Relaxed surfaces of TcMn5Cr4H10 (P4/mmm)

Miller indices refer to the conventional cell with roughly a = 2.8 Å, c = 19.0 Å. A slab's termination, or an adsorbate's site, needn't be the most stable one. Unless it was free, the lattice is the bulk crystal's, which may come from another functional.

A (001) slab (8 Cr, 20 H, 10 Mn and 2 Tc atoms), relaxed in r2SCAN with the first 16 atoms held:
40
Lattice="3.8572 0 0 0 3.9583 0 0 0 31.5093" pbc="T T F"
Cr 0 0 12.912
H 1.929 0 12.901
H 0 1.979 12.901
Cr 1.929 1.979 12.912
H 0 0 14.789
Mn 1.929 0 14.789
Mn 0 1.979 14.789
H 1.929 1.979 14.789
Cr 0 0 16.667
H 1.929 0 16.678
H 0 1.979 16.678
Cr 1.929 1.979 16.667
H 0 0 18.574
Mn 1.929 0 18.581
Mn 0 1.979 18.581
H 1.929 1.979 18.574
H 0 0 6.836
H 1.929 1.979 6.836
Mn 1.929 0 7.243
Mn 0 1.979 7.243
Cr 0 0 9.143
Cr 1.929 1.979 9.143
H 1.929 0 9.162
H 0 1.979 9.162
H 0 0 11.008
Mn 1.929 0 11.005
Mn 0 1.979 11.005
H 1.929 1.979 11.008
Cr 0 0 20.445
Cr 1.929 1.979 20.445
H 1.929 0 20.479
H 0 1.979 20.479
H 0 0 22.403
Mn 1.929 0 22.448
Mn 0 1.979 22.448
H 1.929 1.979 22.403
Tc 0 0 24.233
Tc 1.929 1.979 24.233
H 1.929 0 24.754
H 0 1.979 24.754

A (110) slab (24 Cr, 60 H, 30 Mn and 6 Tc atoms), relaxed in r2SCAN:
120
Lattice="3.8572 0 0 0 18.9997 0 0 0 24.3359" pbc="T T F"
H 0 0 6.393
H 1.929 1.677 6.382
H 0 3.651 6.434
H 0 15.348 6.434
H 1.929 17.322 6.382
H 1.929 5.71 6.484
H 0 7.623 6.464
H 1.929 9.5 6.518
H 0 11.376 6.464
H 1.929 13.289 6.484
Tc 1.929 0 7.032
Mn 0 1.834 7.133
Mn 0 17.165 7.133
Cr 1.929 3.797 7.212
Mn 0 5.708 7.199
Cr 1.929 7.596 7.211
Mn 0 9.5 7.192
Cr 1.929 11.404 7.211
Mn 0 13.292 7.199
Cr 1.929 15.202 7.212
H 1.929 0 8.904
Tc 0 0 9.131
Mn 1.929 1.883 9.149
Mn 1.929 17.117 9.149
H 0 1.924 9.179
Cr 0 3.837 9.203
Mn 1.929 5.708 9.194
Cr 0 7.603 9.214
H 0 9.5 9.243
Mn 1.929 9.5 9.192
Cr 0 11.396 9.214
Mn 1.929 13.291 9.194
Cr 0 15.163 9.203
H 0 17.076 9.179
H 0 5.713 9.254
H 1.929 7.611 9.313
H 1.929 11.388 9.313
H 0 13.287 9.254
H 1.929 3.827 9.359
H 1.929 15.173 9.359
Tc 1.929 0 11.147
H 0 0 11.183
Mn 0 1.913 11.174
H 1.929 1.935 11.153
H 0 3.822 11.249
Cr 1.929 3.817 11.197
Mn 0 5.708 11.196
H 1.929 5.713 11.153
H 0 7.612 11.221
Cr 1.929 7.612 11.191
Mn 0 9.5 11.191
H 1.929 9.5 11.162
H 0 11.388 11.221
Cr 1.929 11.388 11.191
Mn 0 13.291 11.196
H 1.929 13.286 11.153
H 0 15.177 11.249
Cr 1.929 15.182 11.197
Mn 0 17.087 11.174
H 1.929 17.064 11.153
Cr 0 3.817 13.138
H 1.929 3.822 13.086
Mn 1.929 5.708 13.138
Cr 0 7.612 13.144
H 1.929 7.612 13.113
Mn 1.929 9.5 13.143
Cr 0 11.388 13.144
H 1.929 11.388 13.113
Mn 1.929 13.291 13.138
Cr 0 15.182 13.138
H 1.929 15.177 13.086
Tc 0 0 13.188
H 1.929 0 13.153
H 0 1.936 13.182
Mn 1.929 1.913 13.161
H 0 5.713 13.182
H 0 9.5 13.173
H 0 13.286 13.182
H 0 17.064 13.182
Mn 1.929 17.087 13.161
H 0 3.827 14.976
H 0 7.611 15.021
H 0 11.388 15.021
H 0 15.173 14.976
Cr 1.929 3.837 15.132
Mn 0 5.708 15.14
H 1.929 5.713 15.08
Cr 1.929 7.603 15.121
Mn 0 9.5 15.143
H 1.929 9.5 15.091
Cr 1.929 11.396 15.121
Mn 0 13.291 15.14
H 1.929 13.287 15.08
Cr 1.929 15.163 15.132
Tc 1.929 0 15.204
Mn 0 1.883 15.186
H 1.929 1.924 15.156
Mn 0 17.117 15.186
H 1.929 17.076 15.156
H 0 0 15.432
Cr 0 3.798 17.124
Mn 1.929 5.708 17.136
Cr 0 7.596 17.123
Mn 1.929 9.5 17.143
Cr 0 11.404 17.123
Mn 1.929 13.292 17.136
Cr 0 15.202 17.124
Mn 1.929 1.834 17.202
Mn 1.929 17.165 17.202
Tc 0 0 17.303
H 0 9.5 17.817
H 1.929 0 17.942
H 1.929 3.65 17.901
H 0 5.708 17.851
H 1.929 7.622 17.87
H 1.929 11.377 17.87
H 0 13.292 17.851
H 1.929 15.35 17.901
H 0 1.678 17.952
H 0 17.322 17.952
